Relaxed point defects in ZnCaS2 (Pna21)

Each is one defect in a periodic cell, named by the atoms that it adds and removes. Nearby atoms may have rearranged, and its site needn't be the most stable one. Unless it was free, the lattice is the bulk crystal's, which may come from another functional.

One S vacancy (Ca16S31Zn16, charge +2), loosely relaxed in r2SCAN:
63
Lattice="11.6514 0 0 0 0 -11.6647 5.8257 9.9879 -5.8323" pbc="T T T"
S 6.035 6.512 -14.989
S 11.866 6.476 -14.987
S 8.971 8.486 -15.008
S 14.758 8.487 -15.012
Zn 8.333 6.237 -14.57
Zn 14.194 6.237 -14.56
Zn 5.395 8.733 -14.549
Zn 11.25 8.747 -14.524
S 8.699 5.996 -12.262
S 14.494 5.994 -12.251
S 5.776 8.979 -12.252
Ca 11.623 6.235 -12.247
S 11.612 8.96 -12.213
S 2.705 1.479 -12.122
S 8.529 1.493 -12.1
S 5.608 3.503 -12.069
Ca 5.824 6.244 -12.071
Ca 8.731 8.739 -12.091
Ca 14.559 8.734 -12.057
S 11.451 3.52 -12.045
Zn 12.064 1.238 -11.675
Zn 3.304 3.735 -11.696
Zn 9.136 3.744 -11.677
Zn 6.256 1.266 -11.632
S 11.699 0.968 -9.366
S 2.867 4.028 -9.388
S 8.814 4.027 -9.353
S 5.864 0.983 -9.344
S 5.899 6.493 -9.157
S 9.082 8.374 -9.229
S 14.605 8.443 -9.175
Ca 2.931 1.247 -9.138
Ca 8.727 1.239 -9.126
Ca 11.656 3.637 -9.121
Ca 5.836 3.71 -9.142
Zn 5.297 8.799 -8.757
Zn 8.29 6.209 -8.682
Zn 15.041 6.185 -8.705
Zn 11.122 9.113 -8.589
S 14.533 5.984 -6.453
S 5.782 8.983 -6.481
S 8.715 5.999 -6.416
S 11.645 8.928 -6.428
S 2.689 1.495 -6.278
S 8.525 1.49 -6.27
S 5.615 3.513 -6.298
S 11.432 3.521 -6.294
Ca 8.716 8.728 -6.174
Ca 14.587 8.735 -6.203
Ca 5.851 6.241 -6.131
Ca 11.669 6.222 -6.027
Zn 6.226 1.263 -5.903
Zn 12.044 1.25 -5.866
Zn 3.332 3.732 -5.819
Zn 9.132 3.73 -5.816
S 11.631 0.996 -3.556
S 5.811 1.13 -3.573
S 2.914 3.993 -3.526
S 8.771 3.994 -3.517
Ca 2.827 1.25 -3.345
Ca 8.683 1.255 -3.313
Ca 11.617 3.702 -3.272
Ca 5.783 3.803 -3.269

One S vacancy (Ca16S31Zn16), relaxed in r2SCAN:
63
Lattice="11.6514 0 0 0 0 -11.6647 5.8257 9.9879 -5.8323" pbc="T T T"
S 6.028 6.48 -15.011
S 8.97 8.494 -15.035
S 14.767 8.498 -15.013
S 11.855 6.464 -14.921
Zn 8.328 6.248 -14.587
Zn 14.178 6.233 -14.56
Zn 5.409 8.738 -14.579
Zn 11.255 8.769 -14.568
S 8.721 6.001 -12.281
S 14.53 6.017 -12.256
S 5.811 8.986 -12.277
S 11.644 8.989 -12.264
S 2.709 1.479 -12.12
S 8.539 1.512 -12.088
S 5.587 3.509 -12.074
S 11.469 3.529 -12.057
Ca 11.68 6.262 -12.078
Ca 8.774 8.736 -12.065
Ca 5.845 6.243 -12.044
Ca 14.599 8.758 -12.041
Zn 12.074 1.248 -11.659
Zn 6.239 1.253 -11.685
Zn 9.165 3.754 -11.652
Zn 3.283 3.745 -11.617
S 5.838 1.028 -9.376
S 11.663 1.016 -9.359
S 2.828 4.03 -9.35
S 8.83 4.017 -9.347
Ca 2.875 1.266 -9.151
S 6.069 6.508 -9.183
S 9.2 8.371 -9.225
S 14.75 8.528 -9.184
Ca 8.697 1.269 -9.134
Ca 5.704 3.784 -9.118
Ca 11.669 3.753 -9.081
Zn 13.452 6.516 -8.758
Zn 11.531 8.363 -8.762
Zn 8.342 6.242 -8.742
Zn 5.391 8.719 -8.726
S 14.443 6.023 -6.535
S 8.723 5.994 -6.426
S 11.679 8.946 -6.44
S 5.819 8.978 -6.431
S 2.725 1.491 -6.268
S 8.523 1.509 -6.27
S 5.595 3.51 -6.26
Ca 8.817 8.73 -6.253
S 11.453 3.505 -6.233
Ca 5.831 6.243 -6.222
Ca 14.6 8.743 -6.216
Ca 11.674 6.24 -6.023
Zn 3.279 3.795 -5.872
Zn 12.093 1.246 -5.812
Zn 6.242 1.261 -5.764
Zn 9.15 3.742 -5.817
S 5.886 0.955 -3.478
S 11.734 0.965 -3.511
S 2.938 3.983 -3.546
S 8.787 3.997 -3.513
Ca 2.985 1.19 -3.32
Ca 8.717 1.262 -3.295
Ca 5.81 3.719 -3.293
Ca 11.667 3.694 -3.256

One S vacancy (Ca16S31Zn16, charge -2), loosely relaxed in r2SCAN:
63
Lattice="11.6514 0 0 0 0 -11.6647 5.8257 9.9879 -5.8323" pbc="T T T"
S 11.997 6.499 -15.072
S 6.061 6.396 -14.996
S 14.927 8.568 -15.046
S 9.135 8.416 -14.942
Zn 6.158 8.933 -14.843
Zn 14.287 6.325 -14.599
Zn 11.403 8.735 -14.591
Zn 8.339 6.206 -14.548
S 5.897 9.014 -12.353
S 14.57 6.024 -12.278
S 11.697 9.03 -12.281
S 8.466 1.521 -12.16
S 11.485 3.703 -12.169
S 8.68 6.017 -12.247
Ca 14.718 8.767 -12.165
S 5.521 3.501 -12.115
Ca 5.846 6.271 -12.107
Ca 11.705 6.333 -12.095
S 2.518 1.463 -11.967
Ca 8.794 8.751 -12.017
Zn 6.182 1.266 -11.69
Zn 3.208 3.684 -11.657
Zn 9.241 3.742 -11.687
Zn 11.663 0.902 -10.476
S 5.832 1.027 -9.375
S 8.71 4.01 -9.39
Ca 11.58 3.73 -9.324
S 2.884 3.972 -9.345
Ca 2.771 1.146 -9.151
Ca 8.688 1.279 -9.197
Ca 5.739 3.755 -9.18
S 5.985 6.485 -9.197
S 11.818 6.494 -9.189
S 8.904 8.51 -9.153
S 14.736 8.488 -9.241
Zn 14.119 6.239 -8.759
Zn 8.271 6.249 -8.748
Zn 5.356 8.746 -8.704
Zn 11.197 8.733 -8.715
S 14.505 5.991 -6.451
S 11.456 3.485 -6.379
S 8.688 5.999 -6.447
S 5.701 8.933 -6.422
S 11.559 8.987 -6.425
S 2.708 1.498 -6.267
S 8.539 1.51 -6.28
S 5.612 3.489 -6.29
Ca 11.633 6.24 -6.254
Ca 5.792 6.226 -6.193
Ca 14.574 8.751 -6.178
Ca 8.557 8.757 -6.055
Zn 9.192 3.748 -5.86
Zn 12.069 1.241 -5.821
Zn 6.249 1.265 -5.825
Zn 3.316 3.731 -5.824
S 5.835 0.988 -3.526
S 11.653 1.016 -3.54
S 2.983 3.984 -3.52
S 8.827 3.971 -3.546
Ca 8.734 1.23 -3.312
Ca 5.835 3.707 -3.294
Ca 11.663 3.765 -3.25
Ca 2.833 1.255 -3.122

One S vacancy (Ca16S31Zn16, charge -1, atomic moments summing to 0.4 μB), loosely relaxed in r2SCAN:
63
Lattice="11.6514 0 0 0 0 -11.6647 5.8257 9.9879 -5.8323" pbc="T T T"
S 11.954 6.508 -15.053
S 6.022 6.443 -15.011
S 9.025 8.453 -14.978
S 14.908 8.556 -15.032
Zn 5.741 8.969 -14.801
Zn 8.296 6.223 -14.568
Zn 14.246 6.299 -14.575
Zn 11.307 8.727 -14.594
S 5.848 9.042 -12.385
S 8.671 6.018 -12.265
S 14.553 6.02 -12.263
S 11.655 9.018 -12.288
S 8.512 1.513 -12.118
S 5.517 3.485 -12.119
S 11.476 3.649 -12.111
Ca 5.83 6.271 -12.112
Ca 11.681 6.305 -12.067
Ca 14.664 8.762 -12.115
Ca 8.762 8.751 -12.026
S 2.493 1.441 -11.919
Zn 6.219 1.261 -11.693
Zn 9.22 3.767 -11.673
Zn 3.209 3.689 -11.649
Zn 11.902 0.84 -10.66
S 5.852 1.019 -9.371
S 8.743 3.996 -9.372
Ca 11.625 3.719 -9.285
S 2.918 3.977 -9.334
Ca 8.686 1.267 -9.178
Ca 5.783 3.767 -9.177
S 6.014 6.495 -9.213
S 11.845 6.484 -9.182
S 8.925 8.508 -9.159
S 14.759 8.494 -9.211
Ca 2.93 1.201 -9.103
Zn 8.297 6.244 -8.742
Zn 14.145 6.243 -8.746
Zn 5.391 8.746 -8.714
Zn 11.221 8.729 -8.727
S 11.454 3.474 -6.37
S 8.707 5.986 -6.445
S 14.524 5.99 -6.438
S 5.762 8.927 -6.421
S 11.597 8.983 -6.429
S 8.531 1.501 -6.279
S 5.609 3.487 -6.29
S 2.709 1.495 -6.243
Ca 5.826 6.22 -6.201
Ca 11.661 6.224 -6.245
Ca 14.597 8.741 -6.201
Ca 8.681 8.729 -6.144
Zn 9.187 3.738 -5.853
Zn 6.239 1.257 -5.821
Zn 12.064 1.252 -5.811
Zn 3.316 3.736 -5.811
S 5.842 0.991 -3.518
S 11.661 1.011 -3.53
S 2.954 3.989 -3.506
S 8.807 3.986 -3.542
Ca 8.729 1.245 -3.3
Ca 5.82 3.726 -3.307
Ca 2.842 1.257 -3.152
Ca 11.644 3.758 -3.22

One S vacancy (Ca16S31Zn16, charge +1, atomic moments summing to 0.3 μB), loosely relaxed in r2SCAN:
63
Lattice="11.6514 0 0 0 0 -11.6647 5.8257 9.9879 -5.8323" pbc="T T T"
S 6.04 6.515 -15.021
S 11.858 6.47 -14.978
S 8.975 8.488 -15.016
S 14.762 8.491 -15.003
Zn 8.333 6.238 -14.583
Zn 14.174 6.231 -14.567
Zn 5.407 8.748 -14.573
Zn 11.257 8.75 -14.542
S 8.719 5.991 -12.278
S 14.52 5.995 -12.259
S 5.792 8.979 -12.271
Ca 11.658 6.234 -12.162
S 11.633 8.972 -12.228
S 2.713 1.474 -12.114
S 8.537 1.492 -12.093
S 5.612 3.504 -12.08
S 11.467 3.512 -12.073
Ca 8.755 8.73 -12.077
Ca 14.58 8.734 -12.055
Ca 5.846 6.245 -12.048
Zn 12.069 1.241 -11.663
Zn 3.31 3.735 -11.681
Zn 9.162 3.741 -11.666
Zn 6.258 1.268 -11.628
S 11.688 1.007 -9.357
S 2.904 3.998 -9.369
S 8.834 4.014 -9.354
S 5.864 1.007 -9.337
S 6.061 6.512 -9.188
S 9.16 8.4 -9.224
S 14.627 8.439 -9.172
Ca 2.904 1.242 -9.133
Ca 8.735 1.258 -9.122
Ca 11.676 3.738 -9.111
Ca 5.803 3.764 -9.136
Zn 5.325 8.708 -8.756
Zn 8.344 6.232 -8.729
Zn 14.007 6.205 -8.713
Zn 11.276 8.992 -8.634
S 5.792 8.981 -6.463
S 8.731 5.996 -6.432
S 14.495 5.986 -6.433
S 11.67 8.946 -6.41
S 2.699 1.486 -6.258
S 8.533 1.491 -6.261
S 5.608 3.512 -6.28
S 11.446 3.494 -6.259
Ca 5.848 6.244 -6.219
Ca 8.752 8.723 -6.197
Ca 14.602 8.731 -6.192
Ca 11.67 6.214 -6.088
Zn 6.24 1.267 -5.864
Zn 12.051 1.235 -5.83
Zn 3.319 3.737 -5.813
Zn 9.15 3.736 -5.817
S 11.652 0.957 -3.526
S 5.847 1.111 -3.54
S 2.929 3.974 -3.51
S 8.773 3.987 -3.517
Ca 2.876 1.223 -3.322
Ca 8.706 1.246 -3.299
Ca 11.631 3.7 -3.283
Ca 5.799 3.804 -3.284

One S vacancy (Ca16S31Zn16, charge -4), relaxed in r2SCAN:
63
Lattice="11.6514 0 0 0 0 -11.6647 5.8257 9.9879 -5.8323" pbc="T T T"
S 11.848 6.361 -15.156
Zn 14.215 6.205 -15.042
S 5.993 6.518 -15.043
S 8.94 8.51 -15.026
S 14.731 8.568 -14.973
Zn 11.288 8.8 -15.009
Zn 8.297 6.28 -14.659
Zn 5.37 8.773 -14.572
S 11.753 9.012 -12.566
S 14.599 5.985 -12.491
S 8.666 5.974 -12.365
Ca 11.78 6.198 -12.373
S 5.762 8.993 -12.278
S 11.427 3.442 -12.169
S 2.746 1.434 -12.057
S 5.56 3.55 -12.1
S 8.506 1.525 -12.041
Ca 5.871 6.286 -11.991
Ca 14.552 8.671 -11.888
Ca 9.075 8.607 -11.818
Zn 12.109 1.232 -11.639
Zn 3.256 3.801 -11.567
Zn 9.156 3.8 -11.606
Zn 6.242 1.373 -11.505
Zn 11.233 6.817 -9.594
S 11.635 1.053 -9.349
S 8.587 3.911 -9.349
Ca 11.611 3.884 -9.257
S 2.789 3.965 -9.309
S 5.775 1.25 -9.228
S 5.923 6.545 -9.205
Ca 2.853 1.251 -9.098
Ca 5.636 3.914 -9.122
S 8.969 8.411 -9.093
S 14.722 8.664 -9.053
Ca 8.643 1.272 -9.047
Zn 5.407 8.722 -8.732
Zn 12.22 8.686 -8.646
Zn 9.496 5.871 -8.327
Ca 11.832 6.264 -6.358
S 5.81 8.99 -6.407
S 11.486 3.464 -6.285
Ca 5.808 6.253 -6.327
Ca 8.853 8.653 -6.292
S 2.76 1.384 -6.234
S 8.574 1.481 -6.193
S 5.632 3.489 -6.227
S 8.574 5.925 -6.191
Ca 14.608 8.755 -6.194
S 14.612 6.014 -5.996
S 11.697 8.995 -5.864
Zn 6.265 1.2 -5.812
Zn 12.117 1.207 -5.816
Zn 3.359 3.658 -5.762
Zn 9.213 3.721 -5.74
S 11.763 0.973 -3.511
S 5.931 1.057 -3.474
S 2.96 3.787 -3.453
Ca 11.722 3.667 -3.381
S 8.821 3.989 -3.445
Ca 5.818 3.784 -3.289
Ca 3.006 1.085 -3.239
Ca 8.778 1.323 -3.238

One S vacancy (Ca16S31Zn16, charge -3, atomic moments summing to 0.4 μB), relaxed in r2SCAN:
63
Lattice="11.6514 0 0 0 0 -11.6647 5.8257 9.9879 -5.8323" pbc="T T T"
S 11.86 6.458 -15.113
S 8.969 8.488 -15.051
Zn 14.233 6.214 -15.037
S 6.016 6.517 -15.032
S 14.736 8.551 -14.946
Zn 8.311 6.276 -14.61
Zn 5.374 8.76 -14.557
Zn 11.254 8.762 -14.645
S 14.574 5.981 -12.459
S 11.653 8.993 -12.351
S 8.693 5.978 -12.317
Ca 11.757 6.207 -12.281
S 5.794 8.984 -12.261
S 2.733 1.447 -12.079
S 8.535 1.513 -12.053
S 5.574 3.513 -12.069
S 11.432 3.468 -12.142
Ca 5.84 6.254 -11.955
Ca 8.844 8.662 -11.898
Ca 14.553 8.67 -11.877
Zn 12.102 1.239 -11.649
Zn 6.254 1.294 -11.575
Zn 3.258 3.794 -11.566
Zn 9.143 3.766 -11.622
S 8.562 3.868 -9.368
Zn 11.286 6.829 -9.401
S 11.641 1.034 -9.349
S 5.811 1.067 -9.293
S 2.802 3.935 -9.304
Ca 11.618 3.848 -9.21
S 5.944 6.5 -9.178
S 8.997 8.407 -9.15
Ca 2.847 1.232 -9.133
Ca 8.68 1.236 -9.072
Ca 5.636 3.822 -9.115
S 14.736 8.658 -9.052
Zn 5.432 8.699 -8.721
Zn 12.277 8.799 -8.73
Zn 9.297 5.925 -8.52
S 5.839 8.983 -6.407
S 2.748 1.424 -6.25
S 11.489 3.488 -6.272
S 8.661 5.946 -6.277
Ca 5.828 6.244 -6.317
Ca 11.761 6.272 -6.312
Ca 8.854 8.686 -6.33
S 11.738 9.039 -6.344
S 8.582 1.477 -6.216
S 5.625 3.496 -6.24
Ca 14.635 8.753 -6.196
S 14.581 6.026 -6.012
Zn 6.284 1.25 -5.801
Zn 12.112 1.229 -5.803
Zn 3.34 3.697 -5.772
Zn 9.211 3.728 -5.758
S 11.768 0.986 -3.502
S 5.952 1.09 -3.493
S 8.829 4.017 -3.466
Ca 11.731 3.706 -3.354
S 2.959 3.814 -3.448
Ca 3.026 1.108 -3.261
Ca 5.819 3.792 -3.264
Ca 8.812 1.334 -3.235
